Relaxed surfaces of Ba3Nb2O8 (R-3m)

Miller indices refer to the conventional cell with roughly a = 6.0 Å, c = 21.3 Å. A slab's termination, or an adsorbate's site, needn't be the most stable one. Unless it was free, the lattice is the bulk crystal's, which may come from another functional.

A (01-15) slab (12 Ba, 8 Nb and 32 O atoms), relaxed in r2SCAN+rVV10:
52
Lattice="6.0097 0 0 3.0048 11.2214 0 0 0 28.3623" pbc="T T F"
O 6.01 4.334 8.081
O 1.59 1.206 8.49
O 4.42 1.206 8.49
O 6.01 7.421 8.64
Ba 3.005 3.308 9.05
Ba 6.01 10.186 9.184
Nb 6.01 0.824 9.313
Nb 6.01 5.66 9.296
Ba 3.005 7.624 9.463
O 3.005 10.183 9.473
O 1.553 5.381 10.299
O 4.457 5.381 10.299
O 6.01 1.496 11.039
O 4.477 8.353 11.448
O 7.543 8.353 11.448
O 6.01 11.152 11.504
O 3.005 3.063 11.775
Ba 6.01 3.591 12.499
Nb 6.01 8.076 12.453
Nb 3.005 1.401 12.623
Ba 3.005 5.814 12.573
Ba 3.005 10.377 12.6
O 6.01 6.306 13.008
O 1.545 1.244 13.748
O 4.464 1.244 13.748
O 6.01 9.112 13.969
O 3.005 7.612 14.393
O 1.545 4.258 14.614
O 4.464 4.258 14.614
O 3.005 10.418 15.354
Nb 3.005 4.102 15.74
Ba 6.01 6.347 15.763
Ba 6.01 10.91 15.79
Ba 6.01 1.911 15.863
Nb 3.005 8.648 15.909
O 3.005 2.44 16.587
O 3.005 5.572 16.858
O 4.538 8.371 16.915
O 7.481 8.371 16.915
O 6.01 4.006 17.324
O 1.553 0.121 18.063
O 4.457 0.121 18.063
O 6.01 6.541 18.889
Ba 6.01 9.1 18.9
Nb 6.01 4.678 19.05
Nb 3.005 11.064 19.067
Ba 3.005 6.538 19.178
Ba 3.005 2.195 19.312
O 3.005 9.302 19.722
O 1.59 4.296 19.873
O 4.42 4.296 19.873
O 6.01 1.168 20.282
